Relaxed surfaces of PbW11V (I4/mmm)

Miller indices refer to the conventional cell with roughly a = 3.2 Å, c = 86.4 Å. A slab's termination, or an adsorbate's site, needn't be the most stable one. Unless it was free, the lattice is the bulk crystal's, which may come from another functional.

A (001) slab (2 Pb, 2 V and 22 W atoms), relaxed in r2SCAN:
26
Lattice="3.1631 0 0 0 3.1631 0 0 0 54.8842" pbc="T T F"
Pb 0 0 7.26
W 1.582 1.582 9.47
W 0 0 10.934
W 1.582 1.582 12.542
W 0 0 14.117
W 1.582 1.582 15.701
W 0 0 17.295
W 1.582 1.582 18.863
V 0 0 20.386
W 1.582 1.582 21.9
W 0 0 23.471
W 1.582 1.582 25.065
W 0 0 26.646
W 1.582 1.582 28.238
W 0 0 29.819
W 1.582 1.582 31.414
W 0 0 32.984
V 1.582 1.582 34.498
W 0 0 36.022
W 1.582 1.582 37.589
W 0 0 39.183
W 1.582 1.582 40.768
W 0 0 42.342
W 1.582 1.582 43.95
W 0 0 45.414
Pb 1.582 1.582 47.624

A (110) slab (10 Pb, 10 V and 110 W atoms), relaxed in r2SCAN:
130
Lattice="4.4733 0 0 -2.2367 43.4713 0 0 0 23.6866" pbc="T T F"
Pb 0.003 2.78 6.284
Pb 2.234 40.691 6.284
W 2.239 4.141 7.385
W 0.002 5.54 7.396
W 2.238 7.066 7.433
W 0.002 8.602 7.424
W 2.238 10.152 7.434
W 0.001 11.713 7.441
W 0 17.811 7.44
W 2.237 19.39 7.419
W 0 20.949 7.411
W 2.237 22.522 7.411
W 0 24.081 7.419
W 2.237 25.661 7.44
W 2.235 31.759 7.441
W -0.001 33.319 7.434
W 2.235 34.869 7.424
W -0.002 36.405 7.433
W 2.235 37.931 7.396
W -0.002 39.33 7.385
W 2.238 13.261 7.469
V 0.001 14.761 7.507
W 2.237 16.257 7.467
W 0 27.214 7.467
V 2.236 28.711 7.507
W -0.001 30.211 7.469
Pb 2.238 1.843 9.299
Pb -0.001 41.628 9.299
W 0.001 3.915 9.49
W 2.235 39.556 9.49
W 2.239 5.398 9.616
W 0.002 7.013 9.606
W 2.238 8.56 9.623
W 0.002 10.135 9.603
W 2.238 11.705 9.616
W 0.001 13.258 9.623
V 2.237 14.765 9.631
W 0 16.269 9.622
W 2.237 17.823 9.607
W 0 19.394 9.592
W 2.237 20.953 9.589
W 0 22.518 9.589
W 2.237 24.078 9.592
W 0 25.648 9.607
W 2.236 27.202 9.622
V -0.001 28.706 9.631
W 2.235 30.213 9.623
W -0.001 31.766 9.616
W 2.235 33.336 9.603
W -0.002 34.911 9.623
W 2.235 36.459 9.606
W -0.002 38.074 9.616
Pb 0.004 1.756 11.843
W 2.237 3.854 11.843
W 0.002 5.319 11.843
W 2.239 6.974 11.843
W 0.001 8.524 11.843
W 2.238 10.122 11.843
W 0.001 11.688 11.843
W 2.238 13.257 11.843
V 0.001 14.759 11.843
W 2.237 16.263 11.843
W 0 17.823 11.843
W 2.237 19.394 11.843
W 0 20.953 11.843
W 2.236 22.518 11.843
W 0 24.078 11.843
W 2.236 25.648 11.843
W 0 27.208 11.843
V 2.236 28.712 11.843
W -0.002 30.215 11.843
W 2.235 31.784 11.843
W -0.001 33.349 11.843
W 2.236 34.948 11.843
W -0.002 36.497 11.843
W 2.234 38.152 11.843
W -0.001 39.617 11.843
Pb 2.233 41.715 11.843
W 2.239 5.398 14.07
W 0.002 7.013 14.081
W 2.238 8.56 14.064
W 0.002 10.135 14.084
W 2.238 11.705 14.071
W 0.001 13.258 14.064
V 2.237 14.765 14.056
W 0 16.269 14.065
W 2.237 17.823 14.079
W 0 19.394 14.094
W 2.237 20.953 14.098
W 0 22.518 14.098
W 2.237 24.078 14.094
W 0 25.648 14.079
W 2.236 27.202 14.065
V -0.001 28.706 14.056
W 2.235 30.213 14.064
W -0.001 31.766 14.071
W 2.235 33.336 14.084
W -0.002 34.911 14.064
W 2.235 36.459 14.081
W -0.002 38.074 14.07
W 0.001 3.915 14.197
W 2.235 39.556 14.197
Pb 2.238 1.843 14.388
Pb -0.001 41.628 14.388
W 0.001 11.713 16.245
W 2.238 13.261 16.218
V 0.001 14.761 16.179
W 2.237 16.257 16.22
W 0 17.811 16.247
W 2.237 25.661 16.247
W 0 27.214 16.22
V 2.236 28.711 16.179
W -0.001 30.211 16.218
W 2.235 31.759 16.245
W 2.239 4.141 16.302
W 0.002 5.54 16.291
W 2.238 7.066 16.254
W 0.002 8.602 16.263
W 2.238 10.152 16.253
W 2.237 19.39 16.268
W 0 20.949 16.276
W 2.237 22.522 16.276
W 0 24.081 16.268
W -0.001 33.319 16.253
W 2.235 34.869 16.263
W -0.002 36.405 16.254
W 2.235 37.931 16.291
W -0.002 39.33 16.302
Pb 0.003 2.78 17.403
Pb 2.234 40.691 17.403

A (114) slab (10 Pb, 10 V and 110 W atoms), relaxed in r2SCAN with the first 54 atoms held:
130
Lattice="4.4733 0 0 2.2367 43.7009 0 0 0 27.7489" pbc="T T F"
W 2.237 20.601 11.568
W 4.473 22.184 11.731
Pb 4.473 1.197 11.82
W 2.237 23.756 11.893
W 2.237 3.288 12.035
W 4.473 25.34 12.056
W 4.473 4.746 12.185
W 2.237 26.903 12.217
W 2.237 6.356 12.351
V 4.473 28.407 12.371
W 4.473 7.909 12.511
W 2.237 29.921 12.527
W 2.237 9.492 12.673
W 4.473 31.482 12.688
W 4.473 11.074 12.836
W 2.237 33.064 12.851
W 2.237 12.635 12.997
W 4.473 34.647 13.013
V 4.473 14.149 13.153
W 2.237 36.2 13.173
W 2.237 15.654 13.307
W 4.473 37.81 13.339
W 4.473 17.216 13.468
W 2.237 39.268 13.489
W 2.237 18.801 13.631
Pb 4.473 41.359 13.704
W 4.473 20.372 13.793
Pb 2.237 0.968 14.045
W 2.237 21.955 13.956
W 4.473 23.527 14.118
W 4.473 3.059 14.26
W 2.237 25.111 14.281
W 2.237 4.517 14.41
W 4.473 26.674 14.441
W 4.473 6.127 14.576
V 2.237 28.178 14.596
W 2.237 7.68 14.735
W 4.473 29.692 14.752
W 4.473 9.263 14.898
W 2.237 31.253 14.913
W 2.237 10.846 15.061
W 4.473 32.835 15.075
W 4.473 12.406 15.222
W 2.237 34.418 15.238
V 2.237 13.92 15.378
W 4.473 35.971 15.398
W 4.473 15.425 15.532
W 2.237 37.581 15.564
W 2.237 16.987 15.693
W 4.473 39.039 15.714
W 4.473 18.572 15.856
Pb 2.237 41.13 15.929
W 2.237 20.143 16.018
W 4.473 21.726 16.181
Pb 4.473 2.953 6.255
W 2.236 4.134 7.546
W 4.473 5.492 7.757
W 2.236 6.991 7.965
W 4.473 8.51 8.128
W 2.237 10.046 8.302
W 4.473 11.592 8.475
W 2.237 13.132 8.665
V 4.473 14.626 8.858
W 2.236 16.129 8.971
W 4.473 17.685 9.107
Pb 2.236 1.749 9.284
W 2.237 19.27 9.254
W 4.473 20.835 9.412
W 2.237 22.413 9.577
W 4.473 3.641 9.656
W 4.473 23.977 9.741
W 2.237 5.07 9.948
W 2.237 25.564 9.913
W 4.473 6.683 10.131
W 4.473 27.124 10.089
W 2.237 8.21 10.312
V 2.237 28.634 10.279
W 4.473 30.151 10.4
W 4.473 9.784 10.457
W 2.237 31.712 10.541
W 2.237 11.342 10.633
Pb 2.233 40.928 10.563
W 4.473 33.283 10.694
W 4.473 12.896 10.802
W 2.237 34.85 10.847
V 2.237 14.399 10.964
W 4.472 36.397 11.011
W 4.473 15.907 11.108
W 2.235 37.943 11.151
W 2.237 17.464 11.255
W 4.473 19.041 11.405
W 4.47 39.362 11.352
W 2.237 23.286 16.344
W 2.24 2.965 16.397
W 4.473 24.863 16.494
W 4.475 4.384 16.598
W 2.237 26.42 16.641
W 2.238 5.93 16.737
V 4.473 27.928 16.785
W 4.473 7.477 16.902
W 2.237 29.431 16.947
W 2.237 9.044 17.055
W 4.473 30.985 17.116
Pb 4.477 1.399 17.186
W 4.473 10.615 17.208
W 2.237 12.177 17.349
W 2.237 32.543 17.292
W 4.473 34.118 17.436
V 4.473 13.693 17.47
W 2.237 35.644 17.618
W 2.237 15.203 17.66
W 4.473 16.763 17.836
W 4.473 37.257 17.801
W 2.237 18.351 18.008
W 2.237 38.686 18.093
W 4.473 19.915 18.172
W 2.236 21.493 18.337
W 4.473 23.057 18.495
Pb 4.474 40.578 18.465
W 2.237 24.642 18.642
W 4.474 26.198 18.778
V 2.237 27.702 18.891
W 4.473 29.195 19.084
W 2.237 30.735 19.274
W 4.473 32.282 19.447
W 2.237 33.818 19.621
W 4.473 35.336 19.784
W 2.237 36.835 19.992
W 4.474 38.193 20.202
Pb 2.237 39.375 21.494

A (112) slab (10 Pb, 10 V and 110 W atoms), relaxed in r2SCAN with the first 48 atoms held:
130
Lattice="4.4733 0 0 0 43.5288 0 0 0 25.7375" pbc="T T F"
W 0 25.555 10.839
W 2.237 27.124 10.92
V 0 28.634 10.997
W 2.237 30.154 11.076
W 0 31.721 11.156
W 2.237 33.31 11.238
W 0 34.899 11.32
W 2.237 36.458 11.4
W 0 38.075 11.483
W 2.237 39.538 11.558
Pb 0 41.638 11.666
Pb 0 1.431 11.837
W 2.237 3.531 11.945
W 0 4.994 12.021
W 2.237 6.611 12.104
W 0 8.17 12.184
W 2.237 9.759 12.266
W 0 11.348 12.348
W 2.237 12.915 12.428
V 0 14.435 12.506
W 2.237 15.945 12.584
W 0 17.514 12.665
W 2.237 19.105 12.747
W 0 20.683 12.828
W 2.237 22.272 12.91
W 0 23.85 12.991
W 2.237 25.44 13.073
W 0 27.009 13.153
V 2.237 28.519 13.231
W 0 30.04 13.309
W 2.237 31.606 13.39
W 0 33.195 13.472
W 2.237 34.784 13.553
W 0 36.343 13.634
W 2.237 37.96 13.717
W 0 39.423 13.792
Pb 2.237 41.523 13.9
Pb 2.237 1.317 14.071
W 0 3.416 14.179
W 2.237 4.879 14.254
W 0 6.496 14.338
W 2.237 8.056 14.418
W 0 9.645 14.5
W 2.237 11.233 14.581
W 0 12.8 14.662
V 2.237 14.32 14.74
W 0 15.83 14.818
W 2.237 17.399 14.899
Pb 0 2.737 6.36
W 2.237 4.054 7.513
W 0 5.451 7.587
W 2.237 6.975 7.706
W 0 8.511 7.779
W 2.237 10.062 7.875
W 0 11.624 7.964
W 2.237 13.176 8.078
V 0 14.682 8.194
W 2.237 16.193 8.231
W 0 17.757 8.288
W 2.237 19.349 8.352
W 0 20.92 8.426
W 2.237 22.507 8.507
W 0 24.077 8.593
Pb 2.237 41.056 8.565
W 2.237 25.67 8.685
W 0 27.236 8.783
V 2.237 28.754 8.897
W 0 30.274 8.942
W 2.237 31.842 9
W 0 33.419 9.076
W 2.237 34.994 9.145
W 0 36.548 9.233
Pb 2.237 1.615 9.265
W 2.237 38.106 9.301
W 0 39.537 9.432
W 0 3.71 9.581
W 2.237 5.186 9.797
W 0 6.801 9.869
W 2.237 8.343 9.971
W 0 9.921 10.035
W 2.237 11.494 10.132
W 0 13.054 10.221
V 2.237 14.569 10.306
W 0 16.082 10.375
W 2.237 17.649 10.442
W 0 19.233 10.51
W 2.237 20.809 10.589
W 0 22.39 10.67
W 2.237 23.967 10.752
W 0 18.987 14.985
W 2.237 20.564 15.067
W 0 22.145 15.148
W 2.237 23.721 15.227
W 0 25.305 15.296
W 2.237 26.872 15.363
V 0 28.386 15.431
W 2.237 29.9 15.517
W 0 31.46 15.606
W 2.237 33.033 15.703
W 0 34.611 15.766
W 2.237 36.154 15.868
W 0 37.768 15.94
W 2.237 39.244 16.156
W 2.237 3.417 16.305
W 0 4.849 16.437
W 2.237 6.407 16.505
Pb 0 41.339 16.473
W 0 7.96 16.592
W 2.237 9.535 16.661
W 0 11.112 16.738
W 2.237 12.68 16.796
V 0 14.201 16.841
W 2.237 15.718 16.954
W 0 17.284 17.052
W 2.237 18.878 17.145
Pb 0 1.898 17.172
W 0 20.447 17.231
W 2.237 22.034 17.312
W 0 23.605 17.385
W 2.237 25.197 17.45
W 0 26.761 17.506
V 2.237 28.272 17.544
W 0 29.778 17.66
W 2.237 31.33 17.773
W 0 32.892 17.863
W 2.237 34.443 17.959
W 0 35.98 18.032
W 2.237 37.503 18.15
W 0 38.9 18.225
Pb 2.237 40.217 19.377

A (116) slab (10 Pb, 10 V and 110 W atoms), relaxed in r2SCAN with the first 76 atoms held:
130
Lattice="4.4733 0 0 0 43.9861 0 0 0 29.7058" pbc="T T F"
W 0 29.955 11.74
Pb 0 0.962 11.791
W 0 15.666 11.797
W 2.237 17.218 12.037
W 2.237 31.505 11.979
W 2.237 3.04 12.112
W 0 33.077 12.222
W 0 4.487 12.335
W 0 18.792 12.28
W 2.237 20.354 12.521
W 2.237 34.65 12.465
W 2.237 6.087 12.582
W 0 36.193 12.703
W 0 7.631 12.82
W 0 21.926 12.764
W 2.237 37.793 12.95
W 2.237 23.488 13.005
W 2.237 9.203 13.063
W 0 25.062 13.248
W 0 39.241 13.173
W 0 10.775 13.306
W 2.237 12.325 13.545
W 2.237 26.614 13.487
Pb 2.237 41.318 13.494
V 0 28.109 13.718
V 0 13.83 13.777
Pb 2.237 0.62 14.001
W 2.237 15.325 14.008
W 2.237 29.614 13.95
W 0 16.877 14.248
W 0 31.164 14.19
W 0 2.698 14.322
W 2.237 32.736 14.432
W 2.237 4.146 14.546
W 2.237 18.451 14.491
W 0 20.013 14.732
W 0 34.308 14.675
W 0 5.746 14.793
W 2.237 35.852 14.913
W 2.237 7.289 15.031
W 2.237 21.585 14.974
W 0 23.147 15.215
W 0 37.451 15.16
W 0 8.862 15.274
W 2.237 38.899 15.384
W 2.237 10.434 15.516
W 2.237 24.721 15.458
W 0 26.273 15.698
Pb 0 40.977 15.704
W 0 11.984 15.755
V 2.237 27.768 15.929
V 2.237 13.489 15.988
Pb 0 0.279 16.212
W 0 14.983 16.218
W 0 29.272 16.161
W 2.237 30.823 16.4
W 2.237 2.357 16.533
W 2.237 16.536 16.458
W 0 32.395 16.643
W 0 18.11 16.701
W 0 3.805 16.756
W 2.237 19.671 16.942
W 2.237 33.967 16.885
W 2.237 5.405 17.003
W 0 35.511 17.124
W 0 6.948 17.241
W 0 21.244 17.185
W 2.237 22.805 17.426
W 2.237 37.11 17.371
W 2.237 8.521 17.484
W 0 38.558 17.594
W 0 10.093 17.727
W 0 24.38 17.669
W 2.237 25.932 17.908
Pb 2.237 40.636 17.915
W 2.237 11.643 17.966
Pb 0 2.981 6.335
W 2.237 4.104 7.678
W 0 5.456 7.946
W 2.237 6.939 8.231
W 0 8.445 8.472
W 2.237 9.965 8.723
W 0 11.504 8.974
W 2.237 13.029 9.237
Pb 2.237 1.629 9.301
V 0 14.512 9.496
W 2.237 16.011 9.686
W 0 3.514 9.756
W 0 17.559 9.91
W 2.237 4.922 10.115
W 2.237 19.134 10.144
W 0 6.523 10.379
W 0 20.69 10.382
W 2.237 8.039 10.639
W 2.237 22.264 10.625
W 0 9.601 10.865
W 0 23.819 10.867
W 2.237 11.148 11.118
W 2.237 25.398 11.119
W 0 12.688 11.361
W 0 26.95 11.369
V 2.237 14.18 11.594
V 2.237 28.447 11.629
V 0 13.151 18.077
V 0 27.417 18.112
W 2.237 14.648 18.337
W 2.237 28.909 18.344
W 0 16.2 18.586
W 0 30.45 18.588
W 2.237 17.778 18.839
W 2.237 31.996 18.841
W 0 19.334 19.08
W 0 33.559 19.066
W 2.237 20.907 19.324
W 2.237 35.075 19.327
W 0 22.464 19.562
W 0 36.676 19.591
W 2.237 24.039 19.795
W 2.237 38.084 19.95
W 0 25.587 20.019
V 2.237 27.086 20.21
Pb 0 39.969 20.405
W 0 28.569 20.469
W 2.237 30.094 20.732
W 0 31.632 20.983
W 2.237 33.152 21.233
W 0 34.659 21.475
W 2.237 36.142 21.76
W 0 37.494 22.028
Pb 2.237 38.616 23.371

A (114) slab (10 Pb, 10 V and 110 W atoms), relaxed in r2SCAN with the first 48 atoms held:
130
Lattice="4.4733 0 0 2.2367 43.7009 0 0 0 25.7017" pbc="T T F"
W 2.237 12.177 10.861
W 4.473 34.189 10.877
V 4.473 13.691 11.017
W 2.237 35.742 11.037
W 2.237 15.196 11.171
W 4.473 37.353 11.203
W 4.473 16.758 11.332
W 2.237 38.81 11.353
W 2.237 18.343 11.495
Pb 4.473 40.901 11.568
W 4.473 19.914 11.657
W 2.237 21.497 11.82
Pb 2.237 0.51 11.909
W 4.473 23.069 11.982
W 4.473 2.601 12.124
W 2.237 24.653 12.145
W 2.237 4.059 12.274
W 4.473 26.216 12.305
W 4.473 5.669 12.44
V 2.237 27.72 12.46
W 2.237 7.223 12.599
W 4.473 29.234 12.616
W 4.473 8.805 12.762
W 2.237 30.795 12.777
W 2.237 10.388 12.925
W 4.473 32.377 12.939
W 4.473 11.948 13.086
W 2.237 33.96 13.102
V 2.237 13.462 13.241
W 4.473 35.514 13.262
W 4.473 14.967 13.396
W 2.237 37.124 13.428
W 2.237 16.529 13.557
W 4.473 38.581 13.578
W 4.473 18.114 13.72
Pb 2.237 40.672 13.793
W 2.237 19.685 13.882
W 4.473 21.268 14.045
Pb 4.473 0.281 14.134
W 2.237 22.84 14.206
W 2.237 2.373 14.349
W 4.473 24.424 14.37
W 4.473 3.83 14.499
W 2.237 25.987 14.53
W 2.237 5.44 14.664
V 4.473 27.491 14.685
W 4.473 6.994 14.824
W 2.237 29.005 14.841
Pb 2.238 2.085 6.505
W 2.236 22.135 7.562
W 4.475 3.342 7.723
W 4.473 23.612 7.671
W 2.236 25.193 7.814
W 2.238 4.734 7.871
W 4.473 26.705 7.978
W 4.474 6.249 8.063
W 2.237 7.777 8.216
V 2.237 28.208 8.172
W 4.473 29.701 8.28
W 4.474 9.318 8.385
W 2.236 31.263 8.411
Pb 2.236 40.48 8.437
W 2.237 10.871 8.547
W 4.473 32.831 8.561
W 4.474 12.414 8.731
W 2.236 34.402 8.71
V 2.236 13.922 8.923
W 4.473 35.944 8.879
W 4.473 15.431 9.05
W 2.236 37.498 9.027
W 2.237 17.003 9.202
W 4.473 38.92 9.231
Pb 4.474 0.817 9.349
W 4.473 18.582 9.341
W 2.237 20.157 9.445
W 4.473 21.691 9.532
W 2.237 2.895 9.776
W 2.237 23.311 9.764
W 4.473 24.889 9.935
W 4.474 4.358 10.064
W 2.237 26.46 10.112
W 2.237 5.967 10.217
V 4.473 27.96 10.271
W 4.473 7.502 10.397
W 2.237 29.477 10.416
W 2.237 9.072 10.54
W 4.473 31.032 10.563
W 4.473 10.636 10.713
W 2.237 32.609 10.709
W 2.237 8.573 14.993
W 4.473 30.546 14.989
W 4.473 10.15 15.138
W 2.237 32.111 15.162
W 2.237 11.706 15.286
W 4.473 33.681 15.304
V 4.473 13.222 15.431
W 2.237 35.216 15.485
W 2.237 14.722 15.589
W 4.473 36.824 15.638
W 4.473 16.293 15.766
W 2.237 17.872 15.937
W 2.236 38.287 15.926
W 4.473 19.492 16.17
W 2.237 21.026 16.257
W 4.473 22.601 16.36
Pb 4.472 40.366 16.352
W 4.474 2.262 16.471
W 2.237 24.18 16.5
W 2.237 3.684 16.675
W 4.473 25.752 16.652
W 4.474 5.238 16.823
V 2.237 27.261 16.779
W 2.237 6.781 16.991
W 4.473 28.768 16.971
W 4.473 8.351 17.141
W 2.237 30.312 17.154
Pb 2.237 0.703 17.265
W 2.237 9.92 17.291
W 4.473 31.864 17.316
W 4.473 11.482 17.422
V 2.237 12.974 17.529
W 2.236 33.405 17.486
W 4.473 34.933 17.638
W 4.473 14.477 17.724
W 2.236 36.449 17.831
W 2.237 15.99 17.888
W 4.473 17.57 18.031
W 4.472 37.84 17.978
W 2.237 19.048 18.14
Pb 2.235 39.098 19.197
